Relaxed structures from a DFT study of Ru on Cu's site at the 1/2⟨110⟩ edge dislocation in Cu (Fm-3m)

They can include metastable forms and reference structures, such as a clean host or a free molecule. Learned potentials proposed many of the starting structures, and made any amorphous part.

The defect in the dipole's cell (Cu743Ru), relaxed in PBEsol with the first 504 atoms held:
744
Lattice="39.2928 0 0 0.0652 24.6673 2.1821 0 0 8.7284" pbc="T T T"
Cu 5.089 1.185 0.643
Cu 7.713 1.241 0.63
Cu 12.999 1.242 0.629
Cu 15.63 1.194 0.639
Cu 10.354 1.254 0.627
Cu 18.799 7.198 0.646
Cu 26.096 0.787 0.714
Cu 28.706 0.751 0.716
Cu 23.487 0.863 0.704
Cu 20.872 0.974 0.684
Cu 2.47 1.083 0.664
Cu 18.251 1.096 0.66
Cu 4.413 7.314 0.707
Cu 16.393 7.328 0.745
Cu 6.801 7.376 0.841
Cu 14.007 7.36 0.882
Cu 9.194 7.347 0.952
Cu 11.606 7.337 0.968
Cu 11.69 3.262 1.247
Cu 1.09 3.043 1.344
Cu 19.637 3.057 1.338
Cu 3.714 3.163 1.313
Cu 6.355 3.248 1.277
Cu 14.358 3.248 1.267
Cu 17.007 3.177 1.303
Cu 9.016 3.266 1.251
Cu 25.071 9.005 1.345
Cu 27.552 8.967 1.328
Cu 27.433 2.8 1.384
Cu 30.016 2.782 1.385
Cu 32.599 2.797 1.386
Cu 35.184 2.846 1.381
Cu 22.25 2.94 1.364
Cu 24.846 2.852 1.379
Cu 37.776 2.931 1.367
Cu 22.6 9.085 1.366
Cu 20.147 9.207 1.397
Cu 3.089 9.328 1.43
Cu 17.708 9.346 1.448
Cu 22.742 15.31 1.433
Cu 5.526 9.432 1.498
Cu 15.269 9.433 1.52
Cu 20.303 15.45 1.482
Cu 15.375 15.643 1.532
Cu 17.848 15.568 1.511
Cu 7.921 15.679 1.546
Cu 12.893 15.679 1.548
Cu 10.399 9.442 1.607
Cu 12.832 9.444 1.587
Cu 7.966 9.455 1.571
Cu 10.407 15.689 1.554
Cu 10.356 5.27 1.825
Cu 13.034 5.269 1.841
Cu 4.961 5.233 1.935
Cu 15.742 5.24 1.909
Cu 7.671 5.276 1.856
Cu 21.044 5.02 2.031
Cu 38.989 5.01 2.039
Cu 2.3 5.124 2.001
Cu 18.425 5.138 1.986
Cu 28.745 4.833 2.072
Cu 31.298 4.831 2.073
Cu 23.625 4.925 2.056
Cu 26.189 4.862 2.068
Cu 33.853 4.858 2.071
Cu 36.414 4.918 2.061
Cu 23.883 11.112 2.106
Cu 26.346 11.054 2.075
Cu 21.429 11.22 2.137
Cu 24.061 17.325 2.143
Cu 18.982 11.357 2.171
Cu 4.266 11.46 2.203
Cu 6.72 11.522 2.248
Cu 16.533 11.468 2.212
Cu 21.652 17.459 2.234
Cu 24.803 23.457 2.235
Cu 22.181 23.559 2.213
Cu 19.561 23.681 2.189
Cu 3.9 23.779 2.171
Cu 16.947 23.789 2.17
Cu 6.506 23.856 2.16
Cu 9.114 23.892 2.158
Cu 11.727 23.894 2.159
Cu 14.338 23.862 2.16
Cu 9.175 11.532 2.286
Cu 11.625 11.528 2.291
Cu 14.078 11.518 2.26
Cu 19.193 17.585 2.266
Cu 6.636 17.729 2.274
Cu 14.188 17.732 2.275
Cu 16.699 17.677 2.273
Cu 9.154 17.755 2.276
Cu 11.671 17.755 2.277
Cu 3.779 1.138 2.835
Cu 6.399 1.22 2.817
Cu 14.316 1.224 2.814
Cu 16.941 1.15 2.831
Cu 9.031 1.251 2.81
Cu 11.678 1.251 2.809
Cu 24.998 6.94 2.784
Cu 27.512 6.899 2.781
Cu 30.03 6.886 2.78
Cu 32.547 6.896 2.782
Cu 35.064 6.934 2.784
Cu 22.495 7.017 2.787
Cu 37.572 7.008 2.784
Cu 0.765 7.115 2.794
Cu 20.02 7.13 2.805
Cu 3.209 7.248 2.841
Cu 25.143 13.148 2.826
Cu 24.791 0.82 2.893
Cu 27.4 0.765 2.898
Cu 22.18 0.915 2.877
Cu 1.16 1.023 2.858
Cu 19.562 1.036 2.854
Cu 17.591 7.269 2.869
Cu 22.69 13.235 2.871
Cu 20.244 13.369 2.907
Cu 17.794 13.494 2.938
Cu 5.608 7.36 2.953
Cu 15.2 7.36 2.996
Cu 5.47 13.57 2.965
Cu 7.936 13.607 2.993
Cu 10.403 13.612 3.007
Cu 12.869 13.604 2.997
Cu 15.334 13.572 2.97
Cu 20.692 19.578 3.042
Cu 18.099 19.684 3.009
Cu 7.864 19.8 2.985
Cu 10.417 19.815 2.985
Cu 12.971 19.803 2.987
Cu 15.529 19.76 2.993
Cu 12.81 7.347 3.118
Cu 7.995 7.365 3.088
Cu 23.334 19.458 3.099
Cu 10.399 7.336 3.155
Cu 7.683 3.263 3.444
Cu 10.353 3.264 3.428
Cu 13.026 3.259 3.437
Cu 20.946 2.996 3.534
Cu 39.077 2.984 3.539
Cu 2.4 3.104 3.512
Cu 18.324 3.12 3.504
Cu 5.032 3.214 3.477
Cu 15.685 3.222 3.467
Cu 23.833 9.04 3.537
Cu 26.311 8.982 3.518
Cu 28.795 8.958 3.506
Cu 26.14 2.821 3.565
Cu 28.725 2.787 3.567
Cu 31.308 2.786 3.568
Cu 33.891 2.817 3.567
Cu 23.549 2.892 3.555
Cu 36.479 2.884 3.558
Cu 21.371 9.142 3.562
Cu 1.87 9.259 3.587
Cu 18.926 9.278 3.602
Cu 4.307 9.389 3.643
Cu 23.96 15.253 3.582
Cu 21.523 15.38 3.643
Cu 14.05 9.445 3.74
Cu 16.489 9.4 3.664
Cu 6.747 9.452 3.719
Cu 19.077 15.513 3.68
Cu 16.613 15.611 3.704
Cu 6.678 15.664 3.721
Cu 9.164 15.687 3.733
Cu 11.65 15.686 3.735
Cu 14.135 15.665 3.723
Cu 22.108 21.536 3.732
Cu 19.487 21.659 3.703
Cu 6.545 21.821 3.673
Cu 14.296 21.827 3.674
Cu 16.885 21.76 3.683
Cu 9.128 21.856 3.671
Cu 11.711 21.858 3.672
Cu 9.183 9.448 3.778
Cu 11.615 9.441 3.786
Cu 24.745 21.429 3.769
Cu 9.018 5.274 4.016
Cu 11.693 5.269 4.009
Cu 17.093 5.196 4.133
Cu 6.315 5.265 4.074
Cu 14.385 5.262 4.051
Cu 24.909 4.889 4.246
Cu 35.132 4.884 4.25
Cu 22.338 4.968 4.228
Cu 37.699 4.961 4.234
Cu 0.993 5.065 4.204
Cu 19.741 5.077 4.194
Cu 3.622 5.183 4.154
Cu 27.468 4.844 4.253
Cu 30.021 4.828 4.255
Cu 32.575 4.841 4.255
Cu 25.114 11.077 4.273
Cu 22.654 11.16 4.304
Cu 20.205 11.288 4.336
Cu 5.203 23.822 4.347
Cu 15.642 23.831 4.346
Cu 7.809 23.879 4.34
Cu 10.42 23.897 4.341
Cu 13.033 23.882 4.341
Cu 17.758 11.419 4.373
Cu 5.492 11.499 4.407
Cu 15.305 11.501 4.418
Cu 22.862 17.388 4.38
Cu 20.428 17.526 4.438
Cu 26.115 23.425 4.424
Cu 23.492 23.503 4.407
Cu 20.87 23.62 4.383
Cu 18.253 23.739 4.361
Cu 7.948 11.531 4.452
Cu 10.4 11.53 4.475
Cu 12.851 11.526 4.461
Cu 17.949 17.636 4.453
Cu 7.895 17.745 4.457
Cu 12.93 17.747 4.459
Cu 15.445 17.709 4.456
Cu 10.413 17.758 4.459
Cu 20.872 0.974 5.048
Cu 2.47 1.083 5.029
Cu 18.251 1.096 5.024
Cu 5.089 1.185 5.007
Cu 7.713 1.241 4.994
Cu 12.999 1.242 4.993
Cu 15.63 1.194 5.003
Cu 10.354 1.254 4.991
Cu 26.254 6.915 4.964
Cu 28.771 6.889 4.962
Cu 31.288 6.888 4.963
Cu 33.806 6.911 4.966
Cu 23.744 6.974 4.967
Cu 36.32 6.966 4.966
Cu 21.253 7.069 4.975
Cu 38.819 7.058 4.969
Cu 1.993 7.179 4.992
Cu 18.799 7.198 5.011
Cu 23.916 13.183 5.031
Cu 26.096 0.787 5.079
Cu 28.706 0.751 5.08
Cu 23.487 0.863 5.068
Cu 4.413 7.314 5.071
Cu 16.393 7.328 5.109
Cu 21.467 13.3 5.072
Cu 19.02 13.436 5.105
Cu 16.565 13.54 5.136
Cu 6.801 7.376 5.206
Cu 14.007 7.36 5.246
Cu 6.703 13.594 5.162
Cu 9.17 13.612 5.185
Cu 11.636 13.61 5.187
Cu 14.101 13.593 5.167
Cu 22.005 19.517 5.248
Cu 19.391 19.634 5.205
Cu 16.812 19.727 5.182
Cu 6.586 19.781 5.169
Cu 9.141 19.811 5.166
Cu 11.694 19.812 5.167
Cu 14.249 19.785 5.171
Cu 9.194 7.347 5.316
Cu 11.606 7.337 5.332
Cu 24.681 19.411 5.322
Cu 6.355 3.248 5.641
Cu 14.358 3.248 5.632
Cu 9.016 3.266 5.615
Cu 11.69 3.262 5.612
Cu 27.433 2.8 5.749
Cu 35.184 2.846 5.746
Cu 22.25 2.94 5.728
Cu 24.846 2.852 5.743
Cu 37.776 2.931 5.731
Cu 1.09 3.043 5.708
Cu 19.637 3.057 5.702
Cu 3.714 3.163 5.677
Cu 17.007 3.177 5.668
Cu 25.071 9.005 5.709
Cu 27.552 8.967 5.693
Cu 22.6 9.085 5.73
Cu 30.016 2.782 5.75
Cu 32.599 2.797 5.75
Cu 20.147 9.207 5.761
Cu 3.089 9.328 5.794
Cu 17.708 9.346 5.812
Cu 22.742 15.31 5.798
Cu 20.303 15.45 5.846
Cu 5.526 9.432 5.862
Cu 15.269 9.433 5.884
Cu 7.966 9.455 5.936
Cu 15.375 15.643 5.896
Cu 17.848 15.568 5.875
Cu 7.921 15.679 5.91
Cu 10.407 15.689 5.918
Cu 12.893 15.679 5.912
Cu 23.424 21.477 5.933
Cu 20.795 21.598 5.898
Cu 18.184 21.713 5.874
Cu 5.251 21.791 5.859
Cu 7.837 21.843 5.854
Cu 13.003 21.847 5.855
Cu 15.589 21.798 5.86
Cu 10.42 21.861 5.854
Cu 10.399 9.442 5.971
Cu 12.832 9.444 5.951
Cu 7.671 5.276 6.22
Cu 10.356 5.27 6.189
Cu 13.034 5.268 6.205
Cu 18.425 5.138 6.35
Cu 4.961 5.233 6.299
Cu 15.742 5.24 6.273
Cu 28.745 4.833 6.436
Cu 31.298 4.831 6.437
Cu 23.625 4.925 6.421
Cu 26.189 4.862 6.432
Cu 33.853 4.858 6.435
Cu 36.414 4.918 6.425
Cu 21.044 5.02 6.395
Cu 38.989 5.01 6.403
Cu 2.3 5.124 6.365
Cu 26.346 11.054 6.439
Cu 23.883 11.112 6.471
Cu 21.429 11.22 6.501
Cu 18.982 11.357 6.535
Cu 24.061 17.325 6.507
Cu 3.9 23.779 6.536
Cu 16.947 23.789 6.534
Cu 6.506 23.856 6.524
Cu 9.114 23.892 6.523
Cu 11.727 23.894 6.523
Cu 14.338 23.862 6.525
Cu 4.266 11.46 6.567
Cu 6.72 11.522 6.612
Cu 9.175 11.532 6.65
Cu 14.078 11.518 6.624
Cu 16.533 11.468 6.577
Cu 21.652 17.459 6.599
Cu 19.193 17.585 6.631
Cu 6.636 17.729 6.638
Cu 14.188 17.732 6.639
Cu 16.699 17.677 6.637
Cu 9.154 17.755 6.641
Cu 11.671 17.755 6.642
Cu 24.803 23.457 6.599
Cu 22.181 23.559 6.577
Cu 19.561 23.681 6.553
Cu 11.625 11.528 6.655
Cu 24.998 6.94 7.148
Cu 27.512 6.899 7.145
Cu 30.03 6.886 7.144
Cu 32.547 6.896 7.146
Cu 35.064 6.934 7.148
Cu 37.572 7.008 7.148
Cu 22.18 0.915 7.241
Cu 1.16 1.023 7.222
Cu 19.562 1.036 7.218
Cu 3.779 1.138 7.199
Cu 6.399 1.22 7.181
Cu 14.316 1.224 7.178
Cu 16.941 1.15 7.195
Cu 9.031 1.251 7.173
Cu 11.678 1.251 7.173
Cu 22.495 7.017 7.151
Cu 0.765 7.115 7.157
Cu 20.02 7.13 7.168
Cu 3.209 7.248 7.204
Cu 17.591 7.269 7.233
Cu 25.143 13.148 7.19
Cu 22.69 13.235 7.235
Cu 24.791 0.82 7.256
Cu 27.4 0.765 7.262
Cu 5.608 7.36 7.316
Cu 20.244 13.369 7.271
Cu 17.794 13.494 7.303
Cu 5.47 13.57 7.33
Cu 15.334 13.572 7.334
Cu 7.864 19.8 7.349
Cu 10.417 19.815 7.349
Cu 15.2 7.36 7.36
Cu 7.936 13.607 7.357
Cu 10.403 13.612 7.371
Cu 12.869 13.604 7.362
Cu 20.692 19.578 7.406
Cu 18.099 19.684 7.374
Cu 12.971 19.803 7.351
Cu 15.529 19.76 7.357
Cu 10.399 7.336 7.519
Cu 12.809 7.347 7.482
Cu 7.995 7.365 7.452
Cu 23.334 19.458 7.463
Cu 5.032 3.214 7.841
Cu 15.685 3.222 7.83
Cu 7.683 3.263 7.808
Cu 10.353 3.264 7.792
Cu 13.026 3.259 7.801
Cu 26.14 2.821 7.929
Cu 28.725 2.787 7.931
Cu 31.308 2.786 7.932
Cu 33.891 2.817 7.931
Cu 23.549 2.892 7.919
Cu 36.479 2.884 7.921
Cu 20.946 2.996 7.898
Cu 39.077 2.984 7.902
Cu 2.4 3.104 7.875
Cu 18.324 3.12 7.868
Cu 23.833 9.04 7.901
Cu 26.311 8.982 7.882
Cu 28.795 8.958 7.869
Cu 21.371 9.142 7.926
Cu 23.96 15.253 7.947
Cu 1.87 9.259 7.951
Cu 18.926 9.278 7.965
Cu 4.307 9.389 8.007
Cu 16.489 9.4 8.028
Cu 21.523 15.379 8.007
Cu 19.077 15.513 8.045
Cu 6.545 21.821 8.037
Cu 14.296 21.827 8.038
Cu 16.885 21.76 8.048
Cu 9.128 21.856 8.036
Cu 11.711 21.858 8.036
Cu 9.183 9.448 8.142
Cu 14.05 9.445 8.104
Cu 6.747 9.452 8.083
Cu 16.613 15.611 8.069
Cu 6.678 15.664 8.086
Cu 9.164 15.687 8.098
Cu 11.65 15.686 8.099
Cu 14.135 15.665 8.088
Cu 24.745 21.429 8.134
Cu 22.108 21.536 8.097
Cu 19.487 21.659 8.067
Cu 11.615 9.441 8.15
Cu 6.315 5.265 8.438
Cu 9.018 5.274 8.38
Cu 11.693 5.269 8.373
Cu 14.385 5.262 8.414
Cu 3.622 5.183 8.518
Cu 17.093 5.196 8.497
Cu 27.468 4.844 8.616
Cu 30.021 4.828 8.618
Cu 32.575 4.841 8.619
Cu 24.909 4.889 8.609
Cu 35.132 4.884 8.613
Cu 22.338 4.968 8.592
Cu 37.699 4.961 8.597
Cu 0.993 5.065 8.568
Cu 19.741 5.077 8.558
Cu 25.114 11.077 8.637
Cu 22.654 11.16 8.668
Cu 20.205 11.288 8.699
Cu 17.758 11.419 8.737
Cu 22.862 17.388 8.744
Cu 20.87 23.62 8.748
Cu 18.253 23.739 8.725
Cu 5.203 23.822 8.711
Cu 15.642 23.831 8.711
Cu 7.809 23.879 8.705
Cu 10.42 23.897 8.706
Cu 13.033 23.882 8.706
Cu 5.492 11.499 8.771
Cu 7.948 11.531 8.816
Cu 10.4 11.53 8.839
Cu 12.851 11.526 8.825
Cu 15.305 11.501 8.782
Cu 20.428 17.526 8.803
Cu 17.949 17.636 8.818
Cu 7.895 17.745 8.822
Cu 12.93 17.747 8.823
Cu 15.445 17.709 8.821
Cu 10.413 17.758 8.824
Cu 26.115 23.425 8.789
Cu 23.492 23.503 8.771
Cu 26.254 6.915 9.328
Cu 28.771 6.889 9.326
Cu 31.288 6.888 9.327
Cu 33.806 6.911 9.329
Cu 23.744 6.974 9.331
Cu 36.32 6.966 9.33
Cu 21.253 7.069 9.338
Cu 38.819 7.058 9.332
Cu 1.993 7.179 9.356
Cu 23.916 13.183 9.396
Cu 21.467 13.3 9.436
Cu 19.02 13.436 9.47
Cu 16.565 13.54 9.501
Cu 6.703 13.594 9.527
Cu 9.17 13.612 9.549
Cu 14.101 13.593 9.532
Cu 16.812 19.727 9.546
Cu 6.586 19.781 9.534
Cu 9.141 19.811 9.531
Cu 11.694 19.812 9.532
Cu 14.249 19.785 9.536
Cu 11.636 13.61 9.552
Cu 22.005 19.517 9.613
Cu 19.391 19.634 9.57
Cu 24.681 19.411 9.687
Cu 18.184 21.713 10.239
Cu 5.251 21.791 10.224
Cu 7.837 21.843 10.218
Cu 13.003 21.847 10.22
Cu 15.589 21.798 10.224
Cu 10.42 21.861 10.219
Cu 23.424 21.477 10.297
Cu 20.795 21.598 10.263
Cu 31.318 0.749 0.717
Cu 33.926 0.786 0.713
Cu 36.534 0.859 0.704
Cu 39.15 0.968 0.689
Cu 30.037 8.953 1.323
Cu 32.525 8.96 1.33
Cu 35.009 8.996 1.345
Cu 37.483 9.075 1.36
Cu 0.648 9.191 1.386
Cu 25.177 15.215 1.362
Cu 34.918 15.195 1.393
Cu 37.356 15.313 1.447
Cu 0.507 15.44 1.488
Cu 2.964 15.558 1.513
Cu 5.438 15.64 1.531
Cu 28.834 17.306 1.915
Cu 31.238 17.291 1.932
Cu 26.442 17.284 2.002
Cu 28.811 11.033 2.055
Cu 31.276 11.027 2.057
Cu 33.744 11.042 2.08
Cu 36.209 11.101 2.107
Cu 38.664 11.209 2.133
Cu 33.616 17.246 2.092
Cu 1.818 11.342 2.166
Cu 36.032 17.346 2.179
Cu 38.462 17.455 2.241
Cu 27.434 23.404 2.245
Cu 30.082 23.383 2.245
Cu 32.716 23.403 2.243
Cu 35.345 23.459 2.233
Cu 37.976 23.566 2.218
Cu 1.292 23.671 2.193
Cu 1.63 17.576 2.273
Cu 4.126 17.669 2.274
Cu 27.596 13.118 2.783
Cu 30.047 13.111 2.768
Cu 32.499 13.107 2.79
Cu 34.955 13.133 2.838
Cu 30.013 0.746 2.898
Cu 32.624 0.764 2.898
Cu 35.231 0.816 2.893
Cu 37.839 0.908 2.878
Cu 37.405 13.232 2.873
Cu 0.56 13.358 2.909
Cu 3.01 13.483 2.938
Cu 0.158 19.571 3.042
Cu 2.743 19.675 3.01
Cu 5.308 19.754 2.991
Cu 36.831 19.469 3.101
Cu 26.041 19.386 3.183
Cu 28.744 19.376 3.228
Cu 31.429 19.365 3.212
Cu 34.129 19.378 3.165
Cu 31.281 8.955 3.508
Cu 33.767 8.973 3.519
Cu 36.248 9.03 3.534
Cu 26.397 15.201 3.506
Cu 28.83 15.201 3.457
Cu 31.262 15.192 3.465
Cu 33.697 15.178 3.537
Cu 38.714 9.13 3.554
Cu 36.139 15.252 3.599
Cu 38.579 15.373 3.649
Cu 1.735 15.503 3.685
Cu 4.199 15.604 3.705
Cu 38.048 21.537 3.738
Cu 1.364 21.65 3.707
Cu 3.959 21.752 3.684
Cu 27.406 21.386 3.798
Cu 30.085 21.377 3.806
Cu 32.752 21.38 3.789
Cu 35.406 21.429 3.761
Cu 27.635 17.296 4.127
Cu 30.04 17.308 4.088
Cu 27.578 11.04 4.244
Cu 30.044 11.03 4.235
Cu 32.511 11.035 4.249
Cu 32.434 17.27 4.181
Cu 34.977 11.065 4.277
Cu 37.437 11.154 4.301
Cu 0.596 11.273 4.33
Cu 25.251 17.289 4.255
Cu 34.833 17.276 4.298
Cu 3.041 11.405 4.365
Cu 37.247 17.386 4.384
Cu 0.393 17.517 4.444
Cu 28.756 23.393 4.428
Cu 31.403 23.39 4.429
Cu 34.034 23.428 4.417
Cu 36.657 23.5 4.405
Cu 39.278 23.612 4.388
Cu 2.598 23.729 4.364
Cu 2.876 17.626 4.455
Cu 5.38 17.704 4.456
Cu 26.369 13.127 4.985
Cu 28.82 13.113 4.951
Cu 31.271 13.109 4.958
Cu 33.726 13.117 4.998
Cu 36.181 13.178 5.039
Cu 31.318 0.75 5.082
Cu 33.929 0.786 5.078
Cu 36.535 0.858 5.068
Cu 39.147 0.964 5.051
Cu 38.632 13.287 5.074
Cu 1.785 13.423 5.105
Cu 4.239 13.533 5.134
Cu 1.451 19.624 5.206
Cu 4.026 19.718 5.181
Cu 35.481 19.41 5.3
Cu 38.139 19.51 5.251
Cu 27.395 19.378 5.393
Cu 30.08 19.375 5.412
Cu 32.762 19.375 5.371
Cu 30.042 15.198 5.634
Cu 30.037 8.952 5.686
Cu 32.525 8.96 5.693
Cu 35.009 8.995 5.709
Cu 37.483 9.076 5.724
Cu 0.649 9.191 5.75
Cu 25.177 15.216 5.726
Cu 27.612 15.198 5.656
Cu 32.476 15.185 5.678
Cu 34.918 15.207 5.749
Cu 37.364 15.299 5.805
Cu 0.511 15.438 5.851
Cu 2.967 15.558 5.878
Cu 5.439 15.64 5.895
Cu 34.08 21.412 5.949
Cu 36.724 21.473 5.931
Cu 0.056 21.589 5.903
Cu 2.662 21.703 5.876
Cu 26.072 21.399 5.968
Cu 28.742 21.382 5.989
Cu 31.418 21.379 5.987
Cu 28.832 17.307 6.273
Cu 31.232 17.291 6.301
Cu 28.81 11.033 6.418
Cu 31.275 11.024 6.42
Cu 33.745 11.041 6.443
Cu 26.441 17.284 6.367
Cu 33.632 17.28 6.405
Cu 36.209 11.101 6.47
Cu 38.665 11.205 6.498
Cu 1.818 11.341 6.529
Cu 36.056 17.315 6.499
Cu 38.466 17.45 6.605
Cu 1.632 17.575 6.632
Cu 4.125 17.669 6.638
Cu 27.432 23.404 6.609
Cu 30.077 23.39 6.612
Cu 32.72 23.407 6.608
Cu 35.348 23.458 6.596
Cu 37.967 23.553 6.577
Cu 1.291 23.67 6.557
Cu 27.595 13.118 7.147
Cu 30.044 13.107 7.131
Cu 37.841 0.909 7.242
Cu 32.496 13.098 7.154
Cu 34.955 13.131 7.199
Cu 37.407 13.225 7.239
Cu 30.012 0.746 7.263
Cu 32.623 0.763 7.263
Cu 35.231 0.817 7.257
Cu 0.562 13.355 7.272
Cu 3.01 13.483 7.302
Cu 0.15 19.566 7.408
Cu 2.741 19.673 7.374
Cu 5.307 19.754 7.356
Cu 26.041 19.385 7.548
Cu 34.132 19.43 7.491
Cu 36.798 19.444 7.463
Cu 28.737 19.376 7.592
Cu 31.422 19.37 7.585
Cu 28.825 15.198 7.82
Cu 31.251 15.179 7.828
Cu 31.281 8.953 7.872
Cu 33.768 8.973 7.883
Cu 36.248 9.03 7.898
Cu 38.714 9.129 7.918
Cu 26.395 15.2 7.87
Cu 33.688 15.168 7.887
Cu 36.143 15.243 7.96
Cu 38.584 15.365 8.014
Cu 1.736 15.501 8.048
Cu 3.958 21.751 8.049
Cu 4.201 15.604 8.07
Cu 35.41 21.445 8.13
Cu 38.036 21.529 8.095
Cu 1.361 21.649 8.068
Cu 27.404 21.387 8.164
Cu 30.081 21.377 8.174
Cu 32.748 21.389 8.157
Cu 27.622 17.297 8.492
Cu 30.011 17.301 8.455
Cu 32.386 17.254 8.521
Cu 27.578 11.04 8.609
Cu 30.044 11.028 8.599
Cu 32.51 11.029 8.613
Cu 34.978 11.064 8.64
Cu 25.245 17.288 8.621
Cu 37.437 11.15 8.666
Cu 0.594 11.274 8.695
Cu 3.041 11.405 8.729
Ru 34.823 17.321 8.664
Cu 39.276 23.611 8.748
Cu 2.597 23.728 8.728
Cu 37.287 17.381 8.758
Cu 0.414 17.515 8.807
Cu 2.883 17.626 8.82
Cu 5.384 17.704 8.82
Cu 28.755 23.392 8.793
Cu 31.398 23.392 8.794
Cu 34.033 23.428 8.786
Cu 36.661 23.505 8.771
Cu 26.369 13.127 9.348
Cu 28.821 13.113 9.318
Cu 31.272 13.105 9.321
Cu 33.726 13.109 9.36
Cu 36.181 13.174 9.403
Cu 38.628 13.293 9.439
Cu 1.784 13.423 9.471
Cu 4.239 13.533 9.498
Cu 4.026 19.718 9.545
Cu 38.144 19.517 9.612
Cu 1.453 19.625 9.569
Cu 32.818 19.338 9.722
Cu 35.512 19.472 9.694
Cu 27.395 19.378 9.761
Cu 30.082 19.37 9.773
Cu 27.614 15.198 10.022
Cu 30.045 15.198 9.999
Cu 32.478 15.178 10.039
Cu 2.661 21.703 10.24
Cu 26.072 21.399 10.333
Cu 31.432 21.359 10.342
Cu 34.076 21.405 10.329
Cu 36.743 21.504 10.307
Cu 0.059 21.594 10.265
Cu 28.743 21.38 10.352
